Relaxed surfaces of BiGa2S4 (P4/nnc)

Miller indices refer to the conventional cell with roughly a = 7.6 Å, c = 12.1 Å. A slab's termination, or an adsorbate's site, needn't be the most stable one. Unless it was free, the lattice is the bulk crystal's, which may come from another functional.

A (110) slab (8 Bi, 16 Ga and 32 S atoms), relaxed in r2SCAN+rVV10:
56
Lattice="10.57 0 0 0 12.0473 0 0 0 25.03" pbc="T T F"
Bi 0.017 7.468 7.718
Bi 10.553 10.603 7.718
S 7.99 1.386 8.077
S 2.58 4.638 8.077
S 8.075 7.602 8.229
S 2.495 10.468 8.229
S 4.396 1.493 9.661
Ga 2.75 3.029 9.653
Ga 7.82 2.995 9.653
S 6.174 4.531 9.661
Ga 7.813 0.08 9.847
S 0.942 1.514 9.76
S 9.628 4.51 9.76
Ga 2.757 5.943 9.847
S 4.348 7.582 9.915
S 6.222 10.489 9.915
Ga 2.728 0.092 9.964
Ga 7.842 5.931 9.964
S 0.908 7.492 10.118
Ga 2.642 9.041 10.066
Ga 7.928 9.03 10.066
S 9.662 10.579 10.118
S 7.852 1.594 11.557
S 2.719 4.43 11.557
S 7.961 7.462 11.665
S 2.609 10.608 11.665
Bi 10.509 1.448 12.341
Bi 0.061 4.576 12.341
Bi 5.224 7.472 12.689
Bi 5.346 10.599 12.689
S 2.676 1.439 13.365
S 7.894 4.585 13.365
S 2.566 7.618 13.473
S 8.004 10.453 13.473
S 6.193 1.468 14.912
S 4.377 4.556 14.912
Ga 2.643 3.006 14.964
Ga 7.927 3.018 14.964
S 9.633 1.559 15.115
S 0.937 4.465 15.115
Ga 8.013 6.116 15.066
Ga 2.557 11.955 15.066
Ga 2.528 6.104 15.183
Ga 8.042 11.967 15.183
S 6.227 7.538 15.27
S 4.343 10.533 15.27
S 9.681 7.517 15.369
Ga 2.535 9.019 15.377
Ga 8.035 9.052 15.377
S 0.889 10.554 15.369
S 2.79 1.579 16.801
S 7.78 4.445 16.801
S 2.705 7.41 16.953
S 7.865 10.661 16.953
Bi 5.302 1.444 17.312
Bi 5.268 4.58 17.312

A (110) slab (12 Bi, 24 Ga and 48 S atoms), relaxed in r2SCAN+rVV10 with the first 40 atoms held:
84
Lattice="10.57 0 0 0 12.0473 0 0 0 30.3151" pbc="T T F"
S 7.887 1.509 11.598
S 2.683 4.515 11.598
S 7.968 7.533 11.598
S 2.602 10.538 11.598
Bi 0 1.434 12.515
Bi 0 4.59 12.515
Bi 5.285 7.457 12.515
Bi 5.285 10.614 12.515
S 2.683 1.509 13.432
S 7.887 4.515 13.432
S 2.602 7.533 13.432
S 7.968 10.538 13.432
S 6.202 1.509 15.117
S 4.368 4.515 15.117
S 9.653 7.533 15.117
S 0.917 10.538 15.117
Ga 2.643 0 15.158
Ga 7.928 0 15.158
S 9.653 1.509 15.198
Ga 2.643 3.012 15.158
Ga 7.928 3.012 15.158
S 0.917 4.515 15.198
Ga 2.643 6.024 15.158
Ga 7.928 6.024 15.158
S 6.202 7.533 15.198
Ga 2.643 9.035 15.158
Ga 7.928 9.035 15.158
S 4.368 10.538 15.198
S 2.602 1.509 16.883
S 7.968 4.515 16.883
S 2.683 7.533 16.883
S 7.887 10.538 16.883
Bi 5.285 1.434 17.8
Bi 5.285 4.59 17.8
Bi 0 7.457 17.8
Bi 0 10.614 17.8
S 7.968 1.509 18.717
S 2.602 4.515 18.717
S 7.887 7.533 18.717
S 2.683 10.538 18.717
Bi 0.017 7.463 7.639
Bi 10.553 10.608 7.639
S 8 1.447 8.096
S 2.57 4.577 8.096
S 8.078 7.552 8.167
S 2.492 10.519 8.167
Ga 7.852 0.096 9.827
S 4.383 1.499 9.757
Ga 2.725 3.039 9.755
Ga 7.845 2.984 9.755
S 6.187 4.525 9.757
Ga 2.718 5.927 9.827
S 4.343 7.562 9.809
S 6.227 10.509 9.809
S 0.923 1.526 9.851
S 9.647 4.497 9.851
Ga 2.648 9.031 9.942
Ga 7.922 9.04 9.942
Ga 2.694 0.112 9.966
Ga 7.876 5.912 9.966
S 0.899 7.509 10.038
S 9.671 10.561 10.038
S 0.899 1.486 20.277
S 9.671 4.538 20.277
Ga 2.694 6.136 20.349
Ga 7.876 11.935 20.349
Ga 2.648 3.007 20.373
Ga 7.922 3.016 20.373
S 4.343 1.538 20.506
S 6.227 4.486 20.506
Ga 7.852 6.12 20.489
S 0.923 7.55 20.464
S 9.647 10.521 20.464
Ga 2.718 11.951 20.489
S 4.383 7.523 20.558
Ga 7.845 9.008 20.56
Ga 2.725 9.063 20.56
S 6.187 10.548 20.558
S 8.078 1.528 22.148
S 2.492 4.496 22.148
S 8 7.471 22.219
S 2.57 10.6 22.219
Bi 0.017 1.439 22.676
Bi 10.553 4.585 22.676
